Relaxed structures from a DFT study of Ta(CH3NCH2)(N(CH3)2)4 adsorbed on Al-terminated Al3Ta(110)

They can include metastable forms and reference structures, such as a clean host or a free molecule. Learned potentials proposed many of the starting structures, and made any amorphous part.

A slab (Al88C10H29N5Ta25), relaxed in rev-vdW-DF2 with the first 64 atoms held:
157
Lattice="13.8361 0 0 -3.2695 13.4442 0 0 0 27.5" pbc="T T F"
Al 2.39 0.84 6
Al 9.308 0.84 6
Al 0.252 2.521 6
Al 7.17 2.521 6
Al 5.032 4.201 6
Al 11.95 4.201 6
Al 2.893 5.882 6
Al 9.811 5.882 6
Al 0.755 7.562 6
Al 7.673 7.562 6
Al -1.383 9.243 6
Al 5.535 9.243 6
Al 3.397 10.923 6
Al 10.315 10.923 6
Al 1.259 12.604 6
Al 8.177 12.604 6
Al 0 0 7.36
Ta 6.918 0 7.36
Al 4.78 1.681 7.36
Ta 11.698 1.681 7.36
Ta 2.642 3.361 7.36
Al 9.56 3.361 7.36
Al 0.503 5.042 7.36
Ta 7.421 5.042 7.36
Ta -1.635 6.722 7.36
Al 5.283 6.722 7.36
Ta 3.145 8.403 7.36
Al 10.063 8.403 7.36
Al 1.007 10.083 7.36
Ta 7.925 10.083 7.36
Ta -1.131 11.764 7.36
Al 5.787 11.764 7.36
Al 2.39 0.84 8.72
Al 9.308 0.84 8.72
Al 0.252 2.521 8.72
Al 7.17 2.521 8.72
Al 5.032 4.201 8.72
Al 11.95 4.201 8.72
Al 2.893 5.882 8.72
Al 9.811 5.882 8.72
Al 0.755 7.562 8.72
Al 7.673 7.562 8.72
Al -1.383 9.243 8.72
Al 5.535 9.243 8.72
Al 3.397 10.923 8.72
Al 10.315 10.923 8.72
Al 1.259 12.604 8.72
Al 8.177 12.604 8.72
Ta 0 0 10.079
Al 6.918 0 10.079
Ta 4.78 1.681 10.079
Al 11.698 1.681 10.079
Al 2.642 3.361 10.079
Ta 9.56 3.361 10.079
Ta 0.503 5.042 10.079
Al 7.421 5.042 10.079
Al -1.635 6.722 10.079
Ta 5.283 6.722 10.079
Al 3.145 8.403 10.079
Ta 10.063 8.403 10.079
Ta 1.007 10.083 10.079
Al 7.925 10.083 10.079
Al -1.131 11.764 10.079
Ta 5.787 11.764 10.079
Al 2.393 0.837 11.371
Al 0.247 2.518 11.412
Al 5.032 4.198 11.368
Al 11.94 4.196 11.414
Al 2.896 5.886 11.41
Al 9.809 5.869 11.416
Al 0.758 7.574 11.412
Al 7.671 7.558 11.409
Al -1.373 9.25 11.419
Al 5.533 9.247 11.367
Al 3.407 10.939 11.45
Al 10.32 10.926 11.412
Al 8.174 12.607 11.378
Al 9.297 0.829 11.468
Al 7.16 2.504 11.451
Al 1.271 12.616 11.471
Ta 11.684 1.659 12.787
Ta 2.624 3.373 12.767
Ta 7.397 5.024 12.768
Ta 12.199 6.721 12.792
Ta 3.165 8.416 12.769
Ta 7.942 10.071 12.769
Ta -1.116 11.79 12.802
Al 4.77 1.694 12.947
Ta 3.656 13.442 12.866
Al 13.832 -0.001 12.979
Al 0.492 5.046 13.005
Al 5.284 6.724 12.969
Al 10.069 8.393 13.012
Al 5.805 11.754 12.975
Al 9.496 3.28 13.064
Al 1.077 10.172 13.09
Al 5.575 9.196 13.946
Al 2.336 0.869 13.956
Al 0.22 2.53 14.043
Al 11.927 4.19 14.042
Al 4.982 4.257 13.961
Al 2.872 5.914 14.04
Al 9.791 5.857 14.045
Al 7.685 7.53 14.041
Al 0.758 7.581 14.033
Al -1.362 9.255 14.049
Al 10.343 10.916 14.045
Al 8.224 12.577 13.969
Al 7.092 2.5 14.199
Al 3.468 10.969 14.189
Al 9.284 0.748 14.263
Al 1.295 12.721 14.274
H 4.295 1.82 15.921
H 1.792 9.814 16.148
N 3.64 10.912 16.144
H 5.729 11.216 16.061
H 8.989 2.776 16.219
C 6.608 2.863 16.175
H 5.606 3.364 16.166
H 3.242 8.832 16.215
N 9.265 0.647 16.269
H 2.833 0.882 16.322
N 1.356 13.168 16.267
Ta 6.929 0.022 16.381
H 5.257 9.54 16.404
H 7.066 12.227 16.417
C 3.921 0.994 16.534
H 10.658 2.244 16.46
H 7.301 3.672 16.488
H 11.327 0.239 16.6
C 2.797 9.775 16.588
C 4.998 10.605 16.602
C 9.606 2.022 16.719
H -0.459 12.143 16.675
C 7.07 13.241 16.832
H 0.991 11.175 16.975
C 0.581 12.18 17.053
N 6.582 1.802 17.153
H 3.991 1.26 17.602
H 2.72 9.691 17.684
H 5.13 10.765 17.686
H 9.497 2.152 17.811
H 6.997 13.158 17.929
H 0.544 12.474 18.117
N 3.917 12.881 18.308
H 5.293 2.928 18.373
H 2.437 11.377 18.447
C 6.174 2.27 18.47
H 8.606 0.937 18.802
H 6.979 2.879 18.922
H 5.925 1.441 19.141
C 3.194 11.863 19.054
C 8.112 0.069 19.24
H 3.875 11.091 19.465
H 5.617 12.79 19.562
H 2.687 12.33 19.922
H 7.587 0.395 20.158

A slab (Al88C10H29N5Ta25), relaxed in rev-vdW-DF2 with the first 64 atoms held:
157
Lattice="13.8361 0 0 -3.2695 13.4442 0 0 0 27.5" pbc="T T F"
Al 2.39 0.84 6
Al 9.308 0.84 6
Al 0.252 2.521 6
Al 7.17 2.521 6
Al 5.032 4.201 6
Al 11.95 4.201 6
Al 2.893 5.882 6
Al 9.811 5.882 6
Al 0.755 7.562 6
Al 7.673 7.562 6
Al -1.383 9.243 6
Al 5.535 9.243 6
Al 3.397 10.923 6
Al 10.315 10.923 6
Al 1.259 12.604 6
Al 8.177 12.604 6
Al 0 0 7.36
Ta 6.918 0 7.36
Al 4.78 1.681 7.36
Ta 11.698 1.681 7.36
Ta 2.642 3.361 7.36
Al 9.56 3.361 7.36
Al 0.503 5.042 7.36
Ta 7.421 5.042 7.36
Ta -1.635 6.722 7.36
Al 5.283 6.722 7.36
Ta 3.145 8.403 7.36
Al 10.063 8.403 7.36
Al 1.007 10.083 7.36
Ta 7.925 10.083 7.36
Ta -1.131 11.764 7.36
Al 5.787 11.764 7.36
Al 2.39 0.84 8.72
Al 9.308 0.84 8.72
Al 0.252 2.521 8.72
Al 7.17 2.521 8.72
Al 5.032 4.201 8.72
Al 11.95 4.201 8.72
Al 2.893 5.882 8.72
Al 9.811 5.882 8.72
Al 0.755 7.562 8.72
Al 7.673 7.562 8.72
Al -1.383 9.243 8.72
Al 5.535 9.243 8.72
Al 3.397 10.923 8.72
Al 10.315 10.923 8.72
Al 1.259 12.604 8.72
Al 8.177 12.604 8.72
Ta 0 0 10.079
Al 6.918 0 10.079
Ta 4.78 1.681 10.079
Al 11.698 1.681 10.079
Al 2.642 3.361 10.079
Ta 9.56 3.361 10.079
Ta 0.503 5.042 10.079
Al 7.421 5.042 10.079
Al -1.635 6.722 10.079
Ta 5.283 6.722 10.079
Al 3.145 8.403 10.079
Ta 10.063 8.403 10.079
Ta 1.007 10.083 10.079
Al 7.925 10.083 10.079
Al -1.131 11.764 10.079
Ta 5.787 11.764 10.079
Al 2.395 0.848 11.413
Al 9.308 0.843 11.411
Al 0.257 2.529 11.41
Al 7.167 2.526 11.373
Al 11.954 4.203 11.411
Al 9.809 5.88 11.413
Al 0.762 7.563 11.376
Al 7.661 7.555 11.397
Al -1.38 9.245 11.411
Al 5.529 9.229 11.408
Al 3.395 10.921 11.414
Al 10.315 10.923 11.411
Al 1.259 12.61 11.414
Al 8.176 12.604 11.41
Al 5.025 4.2 11.473
Al 2.893 5.878 11.482
Ta 6.924 0 12.784
Ta 11.704 1.681 12.792
Ta 2.647 3.372 12.792
Ta 7.417 5.025 12.785
Ta -1.637 6.728 12.779
Ta 3.13 8.395 12.794
Ta 7.919 10.077 12.791
Ta -1.132 11.771 12.795
Al 0 0.001 13
Al 4.796 1.715 13.015
Al 9.582 3.372 12.991
Al 0.531 5.066 12.991
Al 10.062 8.401 12.995
Al 1.011 10.107 12.99
Al 5.784 11.759 12.999
Al 5.211 6.634 13.095
Al 9.32 0.832 14.043
Al 2.393 0.856 14.039
Al 0.264 2.529 14.033
Al 7.215 2.52 13.962
Al 11.957 4.212 14.046
Al 9.801 5.88 14.049
Al 0.741 7.603 13.964
Al 7.671 7.55 14.002
Al 5.523 9.231 14.026
Al -1.393 9.252 14.045
Al 3.397 10.915 14.05
Al 10.31 10.921 14.048
Al 8.175 12.598 14.047
Al 1.266 12.614 14.052
Al 5.018 4.161 14.322
Al 2.849 5.837 14.371
H 0.399 5.9 15.901
H 3.138 2.931 16.045
H 6.273 6.123 16.142
H 6.63 2.385 16.183
N 5.07 3.848 16.316
H 1.059 4.297 16.31
N 2.497 5.873 16.391
H 1.624 7.837 16.4
H 7.17 4.04 16.628
C 1.115 5.365 16.559
H 3.39 7.807 16.609
H 5.968 7.83 16.564
C 3.937 3.033 16.8
C 6.363 3.304 16.759
C 2.465 7.276 16.865
C 6.179 6.821 16.982
H 4.217 2.05 17.21
H 7.164 6.896 17.492
H 0.775 5.512 17.596
H 6.325 2.991 17.812
N 5.135 6.405 17.885
H 1.467 2.816 17.996
Ta 3.93 4.796 17.993
H 2.3 7.323 17.961
H 4.691 8.356 18.603
C 1.298 3.359 18.935
H 0.26 3.749 18.926
C 4.991 7.357 18.976
N 2.277 4.42 19.12
H 6.782 5.28 19.242
N 5.061 4.082 19.524
H 5.939 7.479 19.536
H 4.224 7.031 19.697
H 1.357 2.628 19.767
H 7.118 3.632 19.827
C 6.412 4.483 19.895
H 5.309 2.086 20.194
H 3.625 2.664 20.156
C 4.656 2.964 20.368
C 2.039 5.1 20.382
H 1.072 5.643 20.376
H 2.831 5.829 20.606
H 6.441 4.833 20.946
H 2.004 4.381 21.226
H 4.745 3.222 21.442

A slab (Al88C10H29N5Ta25), relaxed in rev-vdW-DF2 with the first 64 atoms held:
157
Lattice="13.8361 0 0 -3.2695 13.4442 0 0 0 27.5" pbc="T T F"
Al 2.39 0.84 6
Al 9.308 0.84 6
Al 0.252 2.521 6
Al 7.17 2.521 6
Al 5.032 4.201 6
Al 11.95 4.201 6
Al 2.893 5.882 6
Al 9.811 5.882 6
Al 0.755 7.562 6
Al 7.673 7.562 6
Al -1.383 9.243 6
Al 5.535 9.243 6
Al 3.397 10.923 6
Al 10.315 10.923 6
Al 1.259 12.604 6
Al 8.177 12.604 6
Al 0 0 7.36
Ta 6.918 0 7.36
Al 4.78 1.681 7.36
Ta 11.698 1.681 7.36
Ta 2.642 3.361 7.36
Al 9.56 3.361 7.36
Al 0.503 5.042 7.36
Ta 7.421 5.042 7.36
Ta -1.635 6.722 7.36
Al 5.283 6.722 7.36
Ta 3.145 8.403 7.36
Al 10.063 8.403 7.36
Al 1.007 10.083 7.36
Ta 7.925 10.083 7.36
Ta -1.131 11.764 7.36
Al 5.787 11.764 7.36
Al 2.39 0.84 8.72
Al 9.308 0.84 8.72
Al 0.252 2.521 8.72
Al 7.17 2.521 8.72
Al 5.032 4.201 8.72
Al 11.95 4.201 8.72
Al 2.893 5.882 8.72
Al 9.811 5.882 8.72
Al 0.755 7.562 8.72
Al 7.673 7.562 8.72
Al -1.383 9.243 8.72
Al 5.535 9.243 8.72
Al 3.397 10.923 8.72
Al 10.315 10.923 8.72
Al 1.259 12.604 8.72
Al 8.177 12.604 8.72
Ta 0 0 10.079
Al 6.918 0 10.079
Ta 4.78 1.681 10.079
Al 11.698 1.681 10.079
Al 2.642 3.361 10.079
Ta 9.56 3.361 10.079
Ta 0.503 5.042 10.079
Al 7.421 5.042 10.079
Al -1.635 6.722 10.079
Ta 5.283 6.722 10.079
Al 3.145 8.403 10.079
Ta 10.063 8.403 10.079
Ta 1.007 10.083 10.079
Al 7.925 10.083 10.079
Al -1.131 11.764 10.079
Ta 5.787 11.764 10.079
Al 2.388 0.842 11.409
Al 9.313 0.845 11.411
Al 0.247 2.521 11.412
Al 7.175 2.523 11.401
Al 5.034 4.208 11.409
Al 2.894 5.882 11.415
Al 9.808 5.883 11.419
Al 0.751 7.555 11.412
Al -1.392 9.237 11.393
Al 5.541 9.243 11.392
Al 3.399 10.922 11.411
Al 10.311 10.916 11.403
Al 1.258 12.603 11.41
Al 8.179 12.603 11.414
Al 11.949 4.205 11.461
Al 7.673 7.56 11.474
Ta 6.919 0.001 12.794
Ta 11.709 1.674 12.788
Ta 2.641 3.361 12.791
Ta 7.429 5.048 12.778
Ta 12.183 6.723 12.755
Ta 3.147 8.403 12.79
Ta 7.917 10.08 12.795
Ta -1.131 11.764 12.789
Al 4.776 1.679 12.99
Al 9.602 3.397 12.975
Al 0.474 5.03 13.022
Al 5.316 6.741 13.014
Al 10.016 8.358 13.045
Al 1.009 10.08 12.995
Al 5.792 11.776 12.992
Al -3.268 13.442 12.991
Al 2.39 0.839 14.046
Al 9.315 0.848 14.041
Al 0.248 2.506 14.044
Al 7.164 2.528 14.01
Al 5.038 4.205 14.034
Al 2.892 5.886 14.048
Al 0.734 7.554 14.044
Al -1.378 9.227 13.991
Al 5.537 9.262 13.996
Al 3.393 10.926 14.046
Al 10.315 10.922 14.018
Al 1.259 12.602 14.047
Al 8.18 12.604 14.045
Al 9.788 5.864 14.145
Al 11.975 4.208 14.252
Al 7.683 7.536 14.323
H 9.491 3.266 15.824
H 10.536 8.199 15.977
H 5.506 7.25 16.068
H 8.12 4.314 16.214
C 11.462 4.852 16.167
N 10.02 5.295 16.188
H 12.107 5.734 16.321
H 6.352 5.718 16.366
N 7.616 7.449 16.42
C 9.175 4.112 16.462
H 6.509 9.279 16.548
H 8.263 9.485 16.631
C 6.313 6.777 16.663
H 10.396 9.805 16.732
C 7.442 8.828 16.944
C 10.773 8.776 16.89
H 11.629 4.144 16.999
H -1.96 8.827 16.979
H 9.292 3.768 17.512
H 6.026 6.851 17.725
Ta 9.315 6.439 17.79
H 7.36 8.833 18.049
H 7.059 4.139 18.074
N 10.18 8.168 18.069
H -1.567 6.859 18.529
H -1.137 5.184 18.932
C 6.969 4.719 18.999
N 7.852 5.875 19.008
H 5.914 5.034 19.093
N 10.632 5.644 19.125
C 12.038 6.027 19.206
C 10.438 8.914 19.285
H 11.494 9.238 19.32
H 9.808 9.822 19.333
H 10.989 3.639 19.726
H 7.188 4.048 19.852
C 10.401 4.528 20.03
H 9.345 4.243 20.05
H -1.536 6.325 20.241
C 7.676 6.649 20.23
H 8.299 7.553 20.228
H 10.243 8.296 20.171
H 6.624 6.975 20.334
H 10.718 4.781 21.061
H 7.939 6.052 21.126

A slab (Al88C10H29N5Ta25), relaxed in rev-vdW-DF2 with the first 64 atoms held:
157
Lattice="13.8361 0 0 -3.2695 13.4442 0 0 0 27.5" pbc="T T F"
Al 2.39 0.84 6
Al 9.308 0.84 6
Al 0.252 2.521 6
Al 7.17 2.521 6
Al 5.032 4.201 6
Al 11.95 4.201 6
Al 2.893 5.882 6
Al 9.811 5.882 6
Al 0.755 7.562 6
Al 7.673 7.562 6
Al -1.383 9.243 6
Al 5.535 9.243 6
Al 3.397 10.923 6
Al 10.315 10.923 6
Al 1.259 12.604 6
Al 8.177 12.604 6
Al 0 0 7.36
Ta 6.918 0 7.36
Al 4.78 1.681 7.36
Ta 11.698 1.681 7.36
Ta 2.642 3.361 7.36
Al 9.56 3.361 7.36
Al 0.503 5.042 7.36
Ta 7.421 5.042 7.36
Ta -1.635 6.722 7.36
Al 5.283 6.722 7.36
Ta 3.145 8.403 7.36
Al 10.063 8.403 7.36
Al 1.007 10.083 7.36
Ta 7.925 10.083 7.36
Ta -1.131 11.764 7.36
Al 5.787 11.764 7.36
Al 2.39 0.84 8.72
Al 9.308 0.84 8.72
Al 0.252 2.521 8.72
Al 7.17 2.521 8.72
Al 5.032 4.201 8.72
Al 11.95 4.201 8.72
Al 2.893 5.882 8.72
Al 9.811 5.882 8.72
Al 0.755 7.562 8.72
Al 7.673 7.562 8.72
Al -1.383 9.243 8.72
Al 5.535 9.243 8.72
Al 3.397 10.923 8.72
Al 10.315 10.923 8.72
Al 1.259 12.604 8.72
Al 8.177 12.604 8.72
Ta 0 0 10.079
Al 6.918 0 10.079
Ta 4.78 1.681 10.079
Al 11.698 1.681 10.079
Al 2.642 3.361 10.079
Ta 9.56 3.361 10.079
Ta 0.503 5.042 10.079
Al 7.421 5.042 10.079
Al -1.635 6.722 10.079
Ta 5.283 6.722 10.079
Al 3.145 8.403 10.079
Ta 10.063 8.403 10.079
Ta 1.007 10.083 10.079
Al 7.925 10.083 10.079
Al -1.131 11.764 10.079
Ta 5.787 11.764 10.079
Al 2.389 0.839 11.411
Al 9.314 0.851 11.413
Al 0.247 2.521 11.377
Al 7.18 2.526 11.412
Al 5.033 4.203 11.409
Al 2.888 5.881 11.411
Al 0.749 7.555 11.416
Al 7.675 7.558 11.38
Al -1.39 9.233 11.41
Al 5.535 9.242 11.411
Al 3.398 10.925 11.412
Al 10.315 10.916 11.412
Al 1.261 12.605 11.412
Al 8.179 12.606 11.413
Al 11.951 4.206 11.472
Al 9.816 5.883 11.468
Ta 6.926 0.007 12.798
Ta 11.716 1.687 12.79
Ta 2.646 3.356 12.781
Ta 7.416 5.056 12.763
Ta 12.19 6.705 12.802
Ta 3.139 8.404 12.792
Ta 7.923 10.084 12.789
Ta -1.128 11.756 12.793
Al 4.791 1.688 13.005
Al 9.623 3.439 13.038
Al 0.48 5.02 12.99
Al 5.262 6.715 12.988
Al 10.044 8.361 13.03
Al 1.007 10.08 13.002
Al 5.792 11.772 13.003
Al 10.566 13.422 12.988
Al 2.401 0.832 14.045
Al 9.322 0.86 14.041
Al 0.267 2.483 13.965
Al 7.193 2.553 14.043
Al 5.043 4.206 14.042
Al 2.885 5.874 14.047
Al 0.738 7.55 14.044
Al 7.632 7.565 13.974
Al -1.384 9.225 14.034
Al 5.525 9.249 14.045
Al 3.399 10.928 14.049
Al 10.312 10.914 14.045
Al 1.263 12.605 14.048
Al 8.179 12.616 14.048
Al 11.997 4.248 14.338
Al 9.774 5.877 14.303
H 9.861 3.526 15.79
H 0.522 4.338 15.84
H 10.565 7.76 16.029
N 9.49 5.591 16.251
H 7.378 5.897 16.266
H 13.164 2.247 16.42
N 12.289 4.207 16.419
H -0.173 5.84 16.504
H 11.398 2.262 16.568
C 9.504 4.178 16.605
C -0.173 4.745 16.602
H 8.351 7.354 16.657
C 8.283 6.262 16.788
C 12.31 2.792 16.871
H 11.639 8.892 16.873
H 8.536 3.814 16.975
C 10.771 8.213 17.006
H 9.913 8.853 17.298
H 0.226 4.465 17.585
Ta 10.935 5.188 17.945
H 8.161 6.062 17.865
H 12.434 2.726 17.968
N 11.079 7.212 18.012
H 9.157 2.612 18.603
H -0.189 6.64 18.799
H -1.594 8.621 19.105
N 9.628 4.542 19.339
C 11.388 7.932 19.25
C 8.914 3.28 19.436
N 12.434 4.99 19.352
H 7.815 3.433 19.456
H 0.713 5.248 19.455
C -0.227 5.83 19.538
H 10.522 8.554 19.554
H -0.455 3.228 20.093
H 11.63 7.254 20.073
H 11.603 3.256 20.242
C 12.505 3.88 20.292
H 9.18 2.759 20.378
H 9.851 6.318 20.483
C 9.423 5.313 20.559
H -0.222 6.282 20.551
H 8.34 5.426 20.762
H 12.617 4.247 21.332
H 9.872 4.812 21.44
